Relaxed structures: P4/nmm LaOBr(001) on Fm-3m NaBr(100)

5 cells of LaOBr(001) on 5 of NaBr(100), with [1-20] along [01-3]; the film is strained by +0.5% and +0.5% in the plane and −0.5% along its normal. The learned potential PET-MAD placed the film on the substrate, for up to three pairs of terminations. DFT then relaxed up to 6 Å on each side of the interface, with the rest of the substrate held and the rest of the film rigid, and the same atoms of each slab alone.

The interface (65 Br, 30 La, 35 Na and 30 O atoms), relaxed in r2SCAN+rVV10:
160
Lattice="4.165 8.3299 0 -8.3299 4.165 0 0 0 56" pbc="T T F"
Br -2.081 2.077 7.39
Br -6.246 6.242 7.39
Br -2.081 6.242 7.39
Br 2.084 6.242 7.39
Br -2.081 10.407 7.39
Na -4.162 4.162 7.519
Na 0.003 4.162 7.519
Na -4.162 8.327 7.519
Na 0.003 8.327 7.519
Na -4.162 12.492 7.519
Na -2.074 2.085 10.381
Br -4.165 4.162 10.418
Br 0 4.162 10.418
Na -6.239 6.25 10.381
Na -2.074 6.25 10.381
Na 2.091 6.25 10.381
Br -4.165 8.327 10.418
Br 0 8.327 10.418
Na -2.074 10.415 10.381
Br -4.165 12.492 10.418
Na 0 0 13.351
Br -2.083 2.083 13.351
Na -4.165 4.165 13.351
Na 0 4.165 13.351
Br -6.247 6.247 13.351
Br -2.083 6.247 13.351
Br 2.083 6.247 13.351
Na -4.165 8.33 13.351
Na 0 8.33 13.351
Br -2.083 10.412 13.351
Br 0 0 16.296
Na -2.083 2.083 16.296
Br -4.165 4.165 16.296
Br 0 4.165 16.296
Na -6.247 6.247 16.296
Na -2.083 6.247 16.296
Na 2.083 6.247 16.296
Br -4.165 8.33 16.296
Br 0 8.33 16.296
Na -2.083 10.412 16.296
Na 0 0 19.241
Br -2.083 2.083 19.241
Na -4.165 4.165 19.241
Na 0 4.165 19.241
Br -6.247 6.247 19.241
Br -2.083 6.247 19.241
Br 2.083 6.247 19.241
Na -4.165 8.33 19.241
Na 0 8.33 19.241
Br -2.083 10.412 19.241
Na -6.245 6.248 22.136
Na -2.069 2.082 22.213
Br -4.152 4.146 22.169
Br -0.016 4.177 22.171
Na -2.099 6.25 22.209
Na 2.08 6.231 22.21
Br -4.152 8.346 22.17
Br 0.003 8.331 22.187
Br 4.147 8.317 22.169
Na -2.083 10.425 22.211
Br -6.24 6.246 24.976
Na -0.003 8.329 25.049
Na -4.166 4.151 25.081
Na -0.011 4.174 25.081
Na -4.16 8.339 25.091
Na 4.149 8.33 25.07
Br -2.045 2.077 25.221
Br 2.061 6.201 25.2
Br -2.133 6.265 25.181
Br -2.082 10.453 25.2
Br -3.968 2.984 28.384
Br -0.537 5.384 28.398
Br 2.773 7.976 28.401
Br -3.151 8.708 28.376
Br -6.447 6.26 28.487
La -1.012 2.517 29.961
La 2.317 5.012 29.96
La -3.518 5.846 29.96
La -0.181 8.345 29.965
La -2.684 11.682 29.962
O -2.266 4.183 31.14
O 1.068 6.687 31.135
O -1.843 7.095 31.13
O 1.475 9.598 31.134
O -1.435 10.006 31.128
O -4.347 10.426 31.139
O 0.227 0.847 31.158
O 0.649 3.77 31.159
O -5.18 4.591 31.153
O -4.758 7.513 31.153
La -3.933 2.933 32.325
La -0.599 5.429 32.326
La -6.431 6.265 32.326
La 2.733 7.931 32.326
La -3.1 8.762 32.324
Br -1.016 2.515 33.81
Br 2.316 5.014 33.81
Br -3.515 5.847 33.81
Br -0.183 8.346 33.81
Br -2.682 11.678 33.81
Br -3.932 2.93 35.822
Br -0.6 5.429 35.822
Br -6.431 6.262 35.822
Br 2.732 7.928 35.822
Br -3.099 8.761 35.822
La -1.017 2.515 37.312
La 2.315 5.014 37.312
La -3.516 5.847 37.312
La -0.184 8.345 37.312
La -2.683 11.677 37.312
O 0.233 0.848 38.499
O 0.647 3.765 38.497
O -2.266 4.18 38.499
O -5.184 4.598 38.497
O 1.066 6.679 38.499
O -1.852 7.097 38.497
O -4.765 7.512 38.499
O 1.48 9.596 38.497
O -1.433 10.011 38.499
O -4.351 10.429 38.497
La -3.932 2.933 39.684
La -0.6 5.432 39.684
La -6.431 6.265 39.684
La 2.732 7.931 39.684
La -3.099 8.764 39.684
Br -1.016 2.515 41.174
Br 2.316 5.014 41.174
Br -3.515 5.847 41.174
Br -0.183 8.346 41.174
Br -2.682 11.678 41.174
Br -3.932 2.93 43.186
Br -0.6 5.429 43.186
Br -6.431 6.262 43.186
Br 2.732 7.928 43.186
Br -3.099 8.761 43.186
La -1.016 2.517 44.669
La 2.316 5.016 44.669
La -3.515 5.849 44.669
La -0.183 8.348 44.669
La -2.682 11.68 44.669
O 0.238 0.848 45.861
O 0.653 3.765 45.86
O -2.261 4.18 45.861
O -5.178 4.598 45.86
O 1.071 6.679 45.861
O -1.846 7.097 45.86
O -4.76 7.512 45.861
O 1.486 9.596 45.86
O -1.428 10.011 45.861
O -4.345 10.429 45.86
La -3.929 2.932 47.045
La -0.597 5.431 47.045
La -6.428 6.264 47.045
La 2.735 7.93 47.045
La -3.096 8.763 47.045
Br -1.014 2.514 48.627
Br 2.318 5.013 48.627
Br -3.513 5.846 48.627
Br -0.181 8.344 48.627
Br -2.68 11.676 48.627

The strained slab of P4/nmm LaOBr(001) alone (30 Br, 30 La and 30 O atoms), relaxed in r2SCAN+rVV10:
90
Lattice="4.165 8.3299 0 -8.3299 4.165 0 0 0 33.6" pbc="T T F"
Br -3.936 2.93 6.681
Br -0.604 5.429 6.681
Br -6.434 6.262 6.681
Br 2.728 7.928 6.681
Br -3.103 8.761 6.681
La -1.02 2.515 8.259
La 2.312 5.014 8.259
La -3.519 5.847 8.259
La -0.187 8.346 8.259
La -2.686 11.678 8.259
O 0.23 0.848 9.441
O 0.646 3.763 9.441
O -2.269 4.18 9.441
O -5.185 4.596 9.441
O 1.063 6.679 9.441
O -1.853 7.095 9.441
O -4.768 7.512 9.441
O 1.479 9.594 9.441
O -1.436 10.011 9.441
O -4.352 10.427 9.441
La -3.935 2.931 10.625
La -0.603 5.43 10.625
La -6.434 6.263 10.625
La 2.729 7.929 10.625
La -3.102 8.762 10.625
Br -1.02 2.513 12.114
Br 2.312 5.012 12.114
Br -3.519 5.845 12.114
Br -0.187 8.344 12.114
Br -2.686 11.676 12.114
Br -3.936 2.929 14.126
Br -0.604 5.428 14.126
Br -6.435 6.261 14.126
Br 2.728 7.927 14.126
Br -3.103 8.76 14.126
La -1.021 2.513 15.616
La 2.311 5.012 15.616
La -3.52 5.845 15.616
La -0.188 8.344 15.616
La -2.687 11.676 15.616
O 0.229 0.847 16.803
O 0.643 3.763 16.801
O -2.27 4.179 16.803
O -5.187 4.596 16.801
O 1.062 6.678 16.803
O -1.855 7.095 16.801
O -4.769 7.511 16.803
O 1.477 9.594 16.801
O -1.437 10.01 16.803
O -4.354 10.427 16.801
La -3.936 2.932 17.988
La -0.604 5.43 17.988
La -6.435 6.263 17.988
La 2.728 7.929 17.988
La -3.103 8.762 17.988
Br -1.02 2.513 19.478
Br 2.312 5.012 19.478
Br -3.519 5.845 19.478
Br -0.187 8.344 19.478
Br -2.686 11.676 19.478
Br -3.936 2.929 21.49
Br -0.604 5.428 21.49
Br -6.435 6.261 21.49
Br 2.728 7.927 21.49
Br -3.103 8.76 21.49
La -1.02 2.516 22.972
La 2.312 5.015 22.972
La -3.519 5.848 22.972
La -0.187 8.347 22.972
La -2.686 11.679 22.972
O 0.234 0.847 24.164
O 0.649 3.764 24.163
O -2.265 4.179 24.164
O -5.182 4.597 24.163
O 1.067 6.678 24.164
O -1.85 7.096 24.163
O -4.764 7.511 24.164
O 1.482 9.595 24.163
O -1.432 10.01 24.164
O -4.349 10.428 24.163
La -3.933 2.931 25.348
La -0.601 5.43 25.348
La -6.432 6.263 25.348
La 2.731 7.929 25.348
La -3.1 8.762 25.348
Br -1.018 2.512 26.931
Br 2.314 5.011 26.931
Br -3.517 5.844 26.931
Br -0.185 8.343 26.931
Br -2.684 11.675 26.931
